Relaxed structures: Pnma ThS2(001) on P63/mmc MoTe2(0001)

3 cells of ThS2(001) on 8 of MoTe2(0001), with [100] along [11-20]; the film is strained by −2.4% and −4.5% in the plane and +3.3% along its normal. The learned potential PET-MAD placed the film on the substrate, for up to three pairs of terminations. DFT then relaxed up to 6 Å on each side of the interface, with the rest of the substrate held and the rest of the film rigid, and the same atoms of each slab alone.

The interface (32 Mo, 72 S, 64 Te and 36 Th atoms), relaxed in r2SCAN+rVV10:
204
Lattice="7.0916 0 0 0 12.2831 0 0 0 67.2" pbc="T T F"
Te 1.768 1.024 6.672
Te 5.314 1.024 6.672
Te 3.541 4.094 6.672
Te 7.087 4.094 6.672
Te 1.768 7.165 6.672
Te 5.314 7.165 6.672
Te 3.541 10.236 6.672
Te 7.087 10.236 6.672
Mo 3.539 2.048 8.461
Mo 7.085 2.048 8.461
Mo 1.766 5.119 8.461
Mo 5.312 5.119 8.461
Mo 3.539 8.19 8.461
Mo 7.085 8.19 8.461
Mo 1.766 11.26 8.461
Mo 5.312 11.26 8.461
Te 1.767 1.024 10.255
Te 5.313 1.024 10.255
Te 3.54 4.094 10.255
Te 7.086 4.094 10.255
Te 1.767 7.165 10.255
Te 5.313 7.165 10.255
Te 3.54 10.236 10.255
Te 7.086 10.236 10.255
Te 0 2.047 13.733
Te 3.546 2.047 13.733
Te 1.773 5.118 13.733
Te 5.319 5.118 13.733
Te 0 8.189 13.733
Te 3.546 8.189 13.733
Te 1.773 11.259 13.733
Te 5.319 11.259 13.733
Mo 1.773 1.024 15.528
Mo 5.319 1.024 15.528
Mo 0 4.094 15.528
Mo 3.546 4.094 15.528
Mo 1.773 7.165 15.528
Mo 5.319 7.165 15.528
Mo 0 10.236 15.528
Mo 3.546 10.236 15.528
Te 0 2.047 17.324
Te 3.546 2.047 17.324
Te 1.773 5.118 17.324
Te 5.319 5.118 17.324
Te 0 8.189 17.324
Te 3.546 8.189 17.324
Te 1.773 11.259 17.324
Te 5.319 11.259 17.324
Te 1.773 1.024 20.853
Te 5.319 1.024 20.853
Te 0 4.094 20.853
Te 3.546 4.094 20.853
Te 1.773 7.165 20.853
Te 5.319 7.165 20.853
Te 0 10.236 20.853
Te 3.546 10.236 20.853
Mo 0 2.047 22.648
Mo 3.546 2.047 22.648
Mo 1.773 5.118 22.648
Mo 5.319 5.118 22.648
Mo 0 8.189 22.648
Mo 3.546 8.189 22.648
Mo 1.773 11.259 22.648
Mo 5.319 11.259 22.648
Te 1.773 1.024 24.444
Te 5.319 1.024 24.444
Te 0 4.094 24.444
Te 3.546 4.094 24.444
Te 1.773 7.165 24.444
Te 5.319 7.165 24.444
Te 0 10.236 24.444
Te 3.546 10.236 24.444
Te 3.515 2.032 27.856
Te 7.089 2.04 27.858
Te 1.739 5.145 27.874
Te 5.3 5.113 27.901
Te 3.532 8.171 27.937
Te 7.061 8.181 27.934
Te 1.745 11.206 27.9
Te 5.302 11.251 27.924
Mo 3.483 4.075 29.642
Mo 1.753 0.985 29.652
Mo 5.308 1.068 29.661
Mo 0.009 4.069 29.67
Mo 5.304 7.145 29.731
Mo 1.743 7.157 29.721
Mo 3.518 10.228 29.711
Mo 7.072 10.223 29.73
Te 3.494 2.038 31.449
Te 5.278 5.029 31.428
Te 0.021 2.032 31.459
Te 1.756 5.101 31.493
Te 3.528 8.174 31.519
Te 7.064 8.174 31.534
Te 1.76 11.257 31.509
Te 5.28 11.333 31.456
S 5.633 1.962 34.468
S 5.66 6.11 34.541
S 5.652 10.105 34.525
S 1.175 3.997 35.096
Th 3.963 4.013 35.082
S 1.181 8.106 35.121
S 1.176 12.216 35.105
Th 3.963 12.2 35.096
Th 3.94 8.106 35.178
S 3.135 1.972 36.69
S 3.11 6.013 36.714
S 3.109 10.192 36.718
Th 0.418 1.967 36.924
Th 0.394 6.056 36.921
Th 0.393 10.155 36.92
S 5.52 4.006 37.459
S 5.506 8.107 37.518
S 5.521 12.205 37.463
S 1.926 4.002 38.929
S 1.929 8.105 38.915
S 1.927 12.213 38.926
Th 3.93 1.967 39.364
Th 3.927 6.061 39.37
Th 3.926 10.156 39.372
S 6.718 1.963 39.764
S 6.718 6.058 39.764
S 6.718 10.152 39.764
S 4.663 4.015 41.04
S 4.663 8.109 41.04
S 4.663 12.204 41.04
Th 0.34 4.008 41.502
Th 0.34 8.102 41.502
Th 0.34 12.196 41.502
S 2.35 1.962 41.893
S 2.35 6.057 41.893
S 2.35 10.151 41.893
S 5.897 1.959 43.368
S 5.897 6.053 43.368
S 5.897 10.147 43.368
Th 3.886 4.004 43.757
Th 3.886 8.099 43.757
Th 3.886 12.193 43.757
S 1.119 4.017 44.22
S 1.119 8.111 44.22
S 1.119 12.206 44.22
S 3.172 1.962 45.497
S 3.172 6.056 45.497
S 3.172 10.151 45.497
Th 0.405 1.976 45.962
Th 0.405 6.071 45.962
Th 0.405 10.165 45.962
S 5.485 4.018 46.349
S 5.485 8.113 46.349
S 5.485 12.207 46.349
S 1.939 4.016 47.822
S 1.939 8.11 47.822
S 1.939 12.205 47.822
Th 3.95 1.975 48.212
Th 3.95 6.069 48.212
Th 3.95 10.163 48.212
S 6.718 1.963 48.675
S 6.718 6.058 48.675
S 6.718 10.152 48.675
S 4.663 4.015 49.951
S 4.663 8.109 49.951
S 4.663 12.204 49.951
Th 0.34 4.008 50.414
Th 0.34 8.102 50.414
Th 0.34 12.196 50.414
S 2.35 1.962 50.805
S 2.35 6.057 50.805
S 2.35 10.151 50.805
S 5.897 1.959 52.28
S 5.897 6.053 52.28
S 5.897 10.147 52.28
Th 3.886 4.004 52.669
Th 3.886 8.099 52.669
Th 3.886 12.193 52.669
S 1.119 4.017 53.131
S 1.119 8.111 53.131
S 1.119 12.206 53.131
S 3.172 1.962 54.409
S 3.172 6.056 54.409
S 3.172 10.151 54.409
Th 0.408 1.969 54.834
Th 0.408 6.064 54.834
Th 0.408 10.158 54.834
S 5.47 4.013 55.232
S 5.47 8.107 55.232
S 5.47 12.201 55.232
S 1.963 4.005 56.779
S 1.963 8.099 56.779
S 1.963 12.194 56.779
Th 4.019 1.959 57.123
Th 4.019 6.053 57.123
Th 4.019 10.148 57.123
S 6.691 1.958 57.472
S 6.691 6.053 57.472
S 6.691 10.147 57.472
S 4.453 4.006 59.033
S 4.453 8.101 59.033
S 4.453 12.195 59.033
Th 0.208 4.005 59.232
Th 0.208 8.099 59.232
Th 0.208 12.193 59.232
S 1.13 1.96 60.65
S 1.13 6.054 60.65
S 1.13 10.149 60.65

The strained slab of Pnma ThS2(001) alone (72 S and 36 Th atoms), relaxed in r2SCAN+rVV10:
108
Lattice="7.0916 0 0 0 12.2831 0 0 0 40.32" pbc="T T F"
S 5.157 1.958 6.983
S 5.157 6.052 6.983
S 5.157 10.147 6.982
Th 3.866 4.005 8.103
Th 3.866 8.099 8.103
Th 3.866 12.193 8.103
S 1.018 4.005 8.219
S 1.018 8.099 8.219
S 1.018 12.193 8.219
S 3.123 1.958 9.784
S 3.123 6.052 9.784
S 3.123 10.146 9.784
Th 0.437 1.957 10.065
Th 0.437 6.052 10.065
Th 0.437 10.146 10.065
S 5.504 4.005 10.498
S 5.504 8.099 10.498
S 5.504 12.194 10.498
S 1.925 4.005 12.026
S 1.925 8.1 12.026
S 1.925 12.194 12.026
Th 3.94 1.96 12.435
Th 3.94 6.054 12.435
Th 3.94 10.149 12.435
S 6.723 1.957 12.851
S 6.723 6.051 12.851
S 6.723 10.145 12.851
S 4.668 4.008 14.127
S 4.668 8.102 14.127
S 4.668 12.197 14.127
Th 0.345 4.001 14.59
Th 0.345 8.095 14.59
Th 0.345 12.19 14.59
S 2.355 1.956 14.98
S 2.355 6.05 14.98
S 2.355 10.144 14.98
S 5.902 1.952 16.456
S 5.902 6.046 16.456
S 5.902 10.141 16.456
Th 3.891 3.997 16.845
Th 3.891 8.092 16.845
Th 3.891 12.186 16.845
S 1.124 4.01 17.307
S 1.124 8.105 17.307
S 1.124 12.199 17.307
S 3.177 1.955 18.584
S 3.177 6.05 18.584
S 3.177 10.144 18.584
Th 0.41 1.969 19.049
Th 0.41 6.064 19.049
Th 0.41 10.158 19.049
S 5.49 4.011 19.436
S 5.49 8.106 19.436
S 5.49 12.2 19.436
S 1.944 4.009 20.909
S 1.944 8.104 20.909
S 1.944 12.198 20.909
Th 3.955 1.968 21.299
Th 3.955 6.062 21.299
Th 3.955 10.157 21.299
S 6.723 1.957 21.763
S 6.723 6.051 21.763
S 6.723 10.145 21.763
S 4.668 4.008 23.039
S 4.668 8.102 23.039
S 4.668 12.197 23.039
Th 0.345 4.001 23.501
Th 0.345 8.095 23.501
Th 0.345 12.19 23.501
S 2.355 1.956 23.892
S 2.355 6.05 23.892
S 2.355 10.144 23.892
S 5.902 1.952 25.367
S 5.902 6.046 25.367
S 5.902 10.141 25.367
Th 3.891 3.997 25.756
Th 3.891 8.092 25.756
Th 3.891 12.186 25.756
S 1.124 4.01 26.219
S 1.124 8.105 26.219
S 1.124 12.199 26.219
S 3.177 1.955 27.496
S 3.177 6.05 27.496
S 3.177 10.144 27.496
Th 0.413 1.963 27.921
Th 0.413 6.057 27.921
Th 0.413 10.151 27.921
S 5.475 4.006 28.319
S 5.475 8.1 28.319
S 5.475 12.195 28.319
S 1.968 3.998 29.867
S 1.968 8.092 29.867
S 1.968 12.187 29.867
Th 4.024 1.952 30.21
Th 4.024 6.046 30.21
Th 4.024 10.141 30.21
S 6.696 1.952 30.56
S 6.696 6.046 30.56
S 6.696 10.14 30.56
S 4.458 4 32.121
S 4.458 8.094 32.121
S 4.458 12.188 32.121
Th 0.213 3.998 32.32
Th 0.213 8.092 32.32
Th 0.213 12.187 32.32
S 1.135 1.953 33.737
S 1.135 6.048 33.737
S 1.135 10.142 33.737
